Relaxed surfaces of HfZrTeSe3 (C2/m)

Miller indices refer to the conventional cell with roughly a = 13.3 Å, b = 7.7 Å, c = 7.0 Å, beta = 90.2°. A slab's termination, or an adsorbate's site, needn't be the most stable one. Unless it was free, the lattice is the bulk crystal's, which may come from another functional.

A (001) slab (4 Hf, 12 Se, 4 Te and 4 Zr atoms), relaxed in r2SCAN:
24
Lattice="7.6763 0 0 -3.8381 6.6553 0 0 0 25.3991" pbc="T T F"
Te 3.838 4.434 7.498
Se 1.913 1.078 7.841
Se 5.763 1.078 7.841
Se 0 4.434 7.835
Zr 1.92 3.311 9.363
Zr 5.757 3.311 9.363
Hf 0 6.638 9.355
Hf 3.838 6.637 9.36
Se 3.838 2.186 10.889
Se -1.925 5.543 10.882
Se 1.925 5.543 10.882
Te 0 2.186 11.214
Te 3.838 4.418 14.185
Se 1.913 1.062 14.517
Se 5.763 1.062 14.517
Se 0 4.418 14.51
Zr 1.919 3.293 16.036
Zr 5.758 3.293 16.036
Hf 0 6.622 16.044
Hf 3.838 6.622 16.039
Se 3.838 2.17 17.564
Se -1.925 5.526 17.558
Se 1.925 5.526 17.558
Te 0 2.171 17.901
